Relaxed surfaces of LaLiBi4O12 (P21/m)

Miller indices refer to the conventional cell with roughly a = 5.6 Å, b = 9.6 Å, c = 10.0 Å, beta = 101.8°. A slab's termination, or an adsorbate's site, needn't be the most stable one. Unless it was free, the lattice is the bulk crystal's, which may come from another functional.

A (001) slab (16 Bi, 4 La, 4 Li and 48 O atoms), relaxed in r2SCAN+rVV10:
72
Lattice="5.5458 0 0 0 9.6321 0 0 0 33.9894" pbc="T T F"
Li 2.519 7.224 7.985
O 4.255 0.578 8.349
O 4.255 4.238 8.349
O 1.777 2.408 8.373
O 1.535 5.578 8.434
O 4.441 7.224 8.425
O 1.535 8.87 8.434
Bi 2.521 0.809 9.445
Bi 2.521 4.007 9.445
Bi 5.271 5.616 9.482
Bi 5.271 8.832 9.482
O 0.758 0.652 10.667
O 3.278 2.408 10.682
O 0.758 4.164 10.667
O 3.511 5.458 10.71
O 0.464 7.224 10.695
O 3.511 8.99 10.71
La 5.278 2.408 12.072
La 2.519 7.224 12.112
O 4.261 0.638 13.454
O 1.777 2.408 13.497
O 4.261 4.178 13.454
O 1.491 5.465 13.506
O 4.552 7.224 13.479
O 1.491 8.984 13.506
Bi 2.52 0.805 14.718
Bi 2.52 4.011 14.718
Bi 5.273 5.61 14.7
Bi 5.273 8.839 14.7
O 0.705 0.743 15.742
O 3.367 2.408 15.743
O 0.705 4.073 15.742
O 3.531 5.452 15.79
O 0.485 7.224 15.775
O 3.531 8.996 15.79
Li 5.259 2.408 16.356
Li 0.873 7.224 17.633
O 2.601 0.636 18.199
O 0.101 2.408 18.215
O 2.601 4.18 18.199
O 5.426 5.559 18.247
O 2.764 7.224 18.247
O 5.426 8.889 18.247
Bi 0.859 0.794 19.289
Bi 0.859 4.022 19.289
Bi 3.612 5.621 19.271
Bi 3.612 8.827 19.271
O 4.641 0.648 20.484
O 1.58 2.408 20.511
O 4.641 4.168 20.484
O 1.871 5.454 20.535
O 4.355 7.224 20.492
O 1.871 8.994 20.535
La 3.613 2.408 21.878
La 0.854 7.224 21.918
O 2.621 0.642 23.279
O 0.122 2.408 23.294
O 2.621 4.174 23.279
O 5.373 5.468 23.322
O 2.854 7.224 23.307
O 5.373 8.98 23.322
Bi 0.86 0.8 24.507
Bi 0.86 4.016 24.507
Bi 3.611 5.625 24.545
Bi 3.611 8.823 24.545
O 4.596 0.762 25.555
O 1.69 2.408 25.565
O 4.596 4.054 25.555
O 1.876 5.394 25.641
O 4.354 7.224 25.616
O 1.876 9.054 25.641
Li 3.613 2.408 26.004

A (001) slab (24 Bi, 6 La, 6 Li and 72 O atoms), relaxed in r2SCAN+rVV10 with the first 38 atoms held:
108
Lattice="5.5458 0 0 0 9.6321 0 0 0 43.7983" pbc="T T F"
Li 5.254 2.408 16.36
Li 0.878 7.224 17.629
O 2.605 0.638 18.201
O 0.106 2.408 18.218
O 2.605 4.178 18.201
O 5.433 5.556 18.247
O 2.772 7.224 18.243
O 5.433 8.892 18.247
Bi 0.863 0.794 19.294
Bi 0.863 4.022 19.294
Bi 3.617 5.621 19.269
Bi 3.617 8.828 19.269
O 4.644 0.646 20.485
O 1.582 2.408 20.516
O 4.644 4.17 20.485
O 1.876 5.461 20.533
O 4.365 7.224 20.487
O 1.876 8.987 20.533
La 3.625 2.408 21.888
La 0.853 7.224 21.91
O 2.603 0.645 23.265
O 0.113 2.408 23.311
O 2.603 4.171 23.265
O 5.38 5.463 23.313
O 2.896 7.224 23.282
O 5.38 8.986 23.313
Bi 0.861 0.805 24.53
Bi 0.861 4.011 24.53
Bi 3.615 5.61 24.504
Bi 3.615 8.838 24.504
O 4.592 0.74 25.552
O 1.707 2.408 25.555
O 4.592 4.076 25.552
O 1.874 5.454 25.597
O 4.373 7.224 25.58
O 1.874 8.994 25.597
Li 3.6 2.408 26.169
Li 4.77 7.224 27.438
Li 2.519 7.224 7.985
O 4.255 0.578 8.349
O 4.255 4.238 8.349
O 1.777 2.408 8.373
O 1.535 5.578 8.434
O 4.441 7.224 8.425
O 1.535 8.87 8.434
Bi 2.521 0.809 9.445
Bi 2.521 4.007 9.445
Bi 5.271 5.616 9.482
Bi 5.271 8.832 9.482
O 0.758 0.652 10.667
O 3.278 2.408 10.682
O 0.758 4.164 10.667
O 3.511 5.458 10.71
O 0.464 7.224 10.695
O 3.511 8.99 10.71
La 5.278 2.408 12.072
La 2.519 7.224 12.112
O 4.261 0.638 13.454
O 1.777 2.408 13.497
O 4.261 4.178 13.454
O 1.491 5.465 13.506
O 4.552 7.224 13.479
O 1.491 8.984 13.506
Bi 2.52 0.805 14.718
Bi 2.52 4.011 14.718
Bi 5.273 5.61 14.7
Bi 5.273 8.839 14.7
O 0.705 0.743 15.742
O 3.367 2.408 15.743
O 0.705 4.073 15.742
O 3.531 5.452 15.79
O 0.485 7.224 15.775
O 3.531 8.996 15.79
O 0.948 0.636 28.008
O 3.993 2.408 28.024
O 0.948 4.18 28.008
O 3.773 5.559 28.056
O 1.111 7.224 28.056
O 3.773 8.889 28.056
Bi 4.751 0.794 29.098
Bi 4.751 4.022 29.098
Bi 1.958 5.621 29.08
Bi 1.958 8.827 29.08
O 2.988 0.648 30.293
O 5.472 2.408 30.32
O 2.988 4.168 30.293
O 0.217 5.454 30.344
O 2.701 7.224 30.301
O 0.217 8.994 30.344
La 1.96 2.408 31.687
La 4.746 7.224 31.727
O 0.967 0.642 33.088
O 4.015 2.408 33.103
O 0.967 4.174 33.088
O 3.72 5.468 33.131
O 1.201 7.224 33.116
O 3.72 8.98 33.131
Bi 4.753 0.8 34.316
Bi 4.753 4.016 34.316
Bi 1.958 5.625 34.353
Bi 1.958 8.823 34.353
O 2.943 0.762 35.364
O 0.037 2.408 35.374
O 2.943 4.054 35.364
O 0.223 5.394 35.45
O 2.701 7.224 35.425
O 0.223 9.054 35.45
Li 1.959 2.408 35.813
